Relaxed structures: I4/mcm CsN3(101) on P63mc ZnO(10-10)

2 cells of CsN3(101) on 4 of ZnO(10-10), with [010] along [1-210]; the film is strained by +1.1% and −0.5% in the plane and +0.5% along its normal. The learned potential PET-MAD placed the film on the substrate, for up to three pairs of terminations. DFT then relaxed up to 6 Å on each side of the interface, with the rest of the substrate held and the rest of the film rigid, and the same atoms of each slab alone.

The strained slab of I4/mcm CsN3(101) alone (16 Cs and 48 N atoms), relaxed in r2SCAN+rVV10:
64
Lattice="6.4641 0 0 0 10.4037 0 0 0 33.6" pbc="T T F"
N 4.112 3.459 6.865
N 3.345 4.359 6.861
N 2.608 5.273 6.906
Cs 3.409 0.606 7.409
Cs 6.183 5.666 7.788
N 0.281 1.238 7.999
N 4.118 8.14 8.445
N 0.04 2.048 8.82
N 3.243 7.664 9.072
N 6.259 2.852 9.65
N 2.368 7.19 9.705
Cs 3.107 4.057 10.064
Cs 0.054 9.259 10.111
N 2.622 0.862 10.576
N 5.629 6.167 10.868
N 3.409 0.442 11.346
N 0.025 5.69 11.515
N 4.197 0.02 12.116
N 0.884 5.214 12.168
Cs 0.146 2.159 12.822
Cs 3.378 7.361 12.822
N 3.937 3.64 13.044
N 0.705 8.842 13.044
N 3.258 3.777 14.001
N 0.025 8.979 14.001
N 2.581 3.909 14.958
N 5.813 9.111 14.958
Cs 3.138 0.198 15.195
Cs 6.37 5.4 15.195
N 5.639 2.196 15.875
N 2.407 7.397 15.875
N 0.025 1.696 16.531
N 3.257 6.897 16.531
N 0.868 1.2 17.2
N 4.1 6.402 17.2
Cs 3.378 3.212 17.886
Cs 0.146 8.414 17.886
N 0.705 4.693 18.108
N 3.937 9.895 18.108
N 0.025 4.83 19.065
N 3.258 10.032 19.065
N 5.813 4.962 20.022
N 2.581 10.164 20.022
Cs 6.37 1.251 20.259
Cs 3.138 6.453 20.259
N 2.407 3.248 20.939
N 5.639 8.45 20.939
N 3.213 2.803 21.671
N 6.435 8.01 21.686
N 4.026 2.361 22.395
N 0.784 7.584 22.419
Cs 3.233 9.639 22.907
Cs 0.094 4.389 22.995
N 4.076 6.53 23.427
N 0.87 1.278 23.549
N 0.012 0.717 24.12
N 3.232 6.102 24.131
N 5.618 0.128 24.682
N 2.396 5.684 24.837
Cs 6.364 7.523 25.498
Cs 3.42 2.52 25.658
N 5.609 4.676 26.021
N 6.343 3.826 26.404
N 0.581 2.967 26.77

The interface (16 Cs, 48 N, 64 O and 64 Zn atoms), relaxed in r2SCAN+rVV10:
192
Lattice="6.4641 0 0 0 10.4037 0 0 0 56" pbc="T T F"
O 1.613 3.217 6.963
O 4.845 3.217 6.963
O 1.613 8.418 6.963
O 4.845 8.418 6.963
Zn 1.609 5.027 7.286
Zn 4.841 5.027 7.286
Zn 1.609 10.229 7.286
Zn 4.841 10.229 7.286
Zn 3.229 2.608 7.764
Zn 6.461 2.608 7.764
Zn 3.229 7.809 7.764
Zn 6.461 7.809 7.764
O 3.225 0.644 7.891
O 6.457 0.644 7.891
O 3.225 5.846 7.891
O 6.457 5.846 7.891
O 3.231 3.235 9.721
O 6.463 3.235 9.721
O 3.231 8.436 9.721
O 6.463 8.436 9.721
Zn 3.231 5.194 9.794
Zn 6.463 5.194 9.794
Zn 3.231 10.396 9.794
Zn 6.463 10.396 9.794
Zn 1.615 2.624 10.638
Zn 4.847 2.624 10.638
Zn 1.615 7.826 10.638
Zn 4.847 7.826 10.638
O 1.615 0.644 10.67
O 4.847 0.644 10.67
O 1.615 5.846 10.67
O 4.847 5.846 10.67
Zn 1.616 0.002 12.524
Zn 4.848 0.002 12.524
O 1.616 3.228 12.524
O 4.848 3.228 12.524
Zn 1.616 5.204 12.524
Zn 4.848 5.204 12.524
O 1.616 8.43 12.524
O 4.848 8.43 12.524
O 0 0.627 13.457
O 3.232 0.627 13.457
Zn 0 2.603 13.457
Zn 3.232 2.603 13.457
O 0 5.829 13.457
O 3.232 5.829 13.457
Zn 0 7.805 13.457
Zn 3.232 7.805 13.457
Zn 0 0.002 15.323
Zn 3.232 0.002 15.323
O 0 3.228 15.323
O 3.232 3.228 15.323
Zn 0 5.204 15.323
Zn 3.232 5.204 15.323
O 0 8.43 15.323
O 3.232 8.43 15.323
O 1.616 0.627 16.256
O 4.848 0.627 16.256
Zn 1.616 2.603 16.256
Zn 4.848 2.603 16.256
O 1.616 5.829 16.256
O 4.848 5.829 16.256
Zn 1.616 7.805 16.256
Zn 4.848 7.805 16.256
Zn 1.616 0.002 18.122
Zn 4.848 0.002 18.122
O 1.616 3.228 18.122
O 4.848 3.228 18.122
Zn 1.616 5.204 18.122
Zn 4.848 5.204 18.122
O 1.616 8.43 18.122
O 4.848 8.43 18.122
O 0 0.627 19.055
O 3.232 0.627 19.055
Zn 0 2.603 19.055
Zn 3.232 2.603 19.055
O 0 5.829 19.055
O 3.232 5.829 19.055
Zn 0 7.805 19.055
Zn 3.232 7.805 19.055
Zn 0 0.002 20.921
Zn 3.232 0.002 20.921
O 0 3.228 20.921
O 3.232 3.228 20.921
Zn 0 5.204 20.921
Zn 3.232 5.204 20.921
O 0 8.43 20.921
O 3.232 8.43 20.921
O 1.616 0.627 21.854
O 4.848 0.627 21.854
Zn 1.616 2.603 21.854
Zn 4.848 2.603 21.854
O 1.616 5.829 21.854
O 4.848 5.829 21.854
Zn 1.616 7.805 21.854
Zn 4.848 7.805 21.854
Zn 1.601 0.013 23.713
Zn 4.87 0 23.724
O 1.608 3.238 23.717
O 4.855 3.253 23.699
Zn 1.61 5.218 23.743
Zn 4.855 5.233 23.737
O 1.615 8.441 23.711
O 4.839 8.426 23.735
O 3.231 0.64 24.598
Zn 3.249 2.61 24.579
Zn 6.445 2.601 24.609
Zn 0.016 7.779 24.609
Zn 3.204 7.789 24.63
O 0.009 0.633 24.662
O 3.235 5.831 24.661
O 6.463 5.82 24.688
Zn 3.227 0.025 26.46
O 3.261 3.22 26.468
O 6.437 3.23 26.502
O 0.024 8.436 26.491
O 3.176 8.447 26.543
Zn 0.035 0.005 26.584
Zn 3.247 5.197 26.588
Zn 6.46 5.208 26.648
Zn 4.843 7.66 27.042
Zn 1.619 2.481 27.067
O 4.846 0.578 27.367
Zn 4.852 2.49 27.35
O 1.641 5.752 27.447
Zn 1.583 7.639 27.389
O 1.651 0.65 27.462
O 4.835 5.858 27.475
N 4.688 3.063 29.291
N 1.345 8.169 29.355
Cs 3.42 10.268 29.714
N 3.676 3.014 29.896
N 0.299 8.263 29.894
N 2.693 2.969 30.529
N 5.745 8.375 30.454
Cs 3.441 6.106 30.69
Cs 0.156 1.313 31.037
N 5.694 4.012 32.178
N 0.12 4.696 32.526
N 2.631 8.995 32.496
N 3.431 9.821 32.737
N 4.246 0.247 32.944
N 1.013 5.378 32.888
Cs 6.422 8.266 33.715
Cs 3.22 3.19 33.776
N 0.832 1.165 33.986
N 4.057 6.341 33.981
N 0.118 1.062 34.917
N 3.35 6.264 34.917
N 5.906 0.93 35.874
N 2.674 6.132 35.874
Cs 6.462 4.64 36.111
Cs 3.23 9.842 36.111
N 2.5 2.643 36.791
N 5.732 7.845 36.791
N 3.349 3.143 37.447
N 0.117 8.345 37.447
N 4.192 3.639 38.116
N 0.96 8.841 38.116
Cs 0.238 1.627 38.802
Cs 3.47 6.829 38.802
N 4.03 0.146 39.024
N 0.798 5.348 39.024
N 3.35 0.009 39.981
N 0.118 5.211 39.981
N 5.906 5.079 40.938
N 2.674 10.281 40.938
Cs 3.23 3.587 41.175
Cs 6.462 8.789 41.175
N 5.732 1.59 41.855
N 2.5 6.792 41.855
N 0.117 2.09 42.511
N 3.349 7.292 42.511
N 0.96 2.586 43.18
N 4.192 7.787 43.18
Cs 3.421 0.459 43.895
Cs 0.156 5.684 43.857
N 4.221 3.554 44.352
N 0.952 8.806 44.44
N 3.364 4.055 44.987
N 0.177 9.287 45.18
N 2.51 4.554 45.617
N 5.859 9.768 45.92
Cs 0.061 2.556 46.33
Cs 3.428 7.545 46.318
N 2.604 0.486 46.972
N 5.805 5.527 46.968
N 0.082 6.284 47.479
N 3.457 0.644 47.772
N 0.817 7.045 47.988
N 4.292 0.791 48.581
Cs 0.496 9.821 48.962

The strained slab of I4/mcm CsN3(101) alone (16 Cs and 48 N atoms), relaxed in r2SCAN+rVV10:
64
Lattice="6.4641 0 0 0 10.4037 0 0 0 33.6" pbc="T T F"
Cs 3.64 9.296 6.594
N 0.639 8.757 6.772
N 3.961 1.696 7.391
N 0.021 8.366 7.694
N 3.279 2.372 8.072
N 5.825 8.007 8.604
N 2.589 3.044 8.75
Cs 0.139 1.091 9.03
Cs 3.293 6.046 9.141
N 2.575 9.26 9.583
N 5.716 4.043 9.96
N 3.374 9.759 10.295
N 0.125 4.579 10.534
N 4.169 10.255 11.007
N 0.998 5.117 11.121
Cs 0.167 8.186 11.701
Cs 3.391 2.944 11.813
N 0.835 1.145 12.066
N 4.071 6.363 12.071
N 0.139 1.046 13.012
N 3.371 6.248 13.012
N 5.926 0.914 13.969
N 2.694 6.116 13.969
Cs 0.019 4.624 14.206
Cs 3.251 9.826 14.206
N 2.52 2.627 14.886
N 5.752 7.829 14.886
N 3.37 3.127 15.542
N 0.138 8.329 15.542
N 4.213 3.623 16.211
N 0.981 8.824 16.211
Cs 0.259 1.611 16.896
Cs 3.491 6.813 16.896
N 4.05 0.13 17.119
N 0.818 5.332 17.119
N 0.139 5.195 18.076
N 3.371 10.396 18.076
N 5.926 5.063 19.033
N 2.694 10.264 19.033
Cs 3.251 3.571 19.27
Cs 0.019 8.773 19.27
N 5.752 1.574 19.95
N 2.52 6.776 19.95
N 0.138 2.074 20.606
N 3.37 7.276 20.606
N 0.981 2.57 21.275
N 4.213 7.771 21.275
Cs 3.442 0.443 21.99
Cs 0.177 5.668 21.952
N 4.242 3.538 22.447
N 0.972 8.79 22.535
N 3.384 4.038 23.082
N 0.198 9.271 23.275
N 2.53 4.538 23.712
N 5.88 9.752 24.014
Cs 0.082 2.54 24.424
Cs 3.449 7.528 24.412
N 2.624 0.47 25.066
N 5.826 5.511 25.062
N 0.102 6.267 25.574
N 3.477 0.628 25.867
N 0.837 7.029 26.083
N 4.312 0.775 26.676
Cs 0.517 9.805 27.057
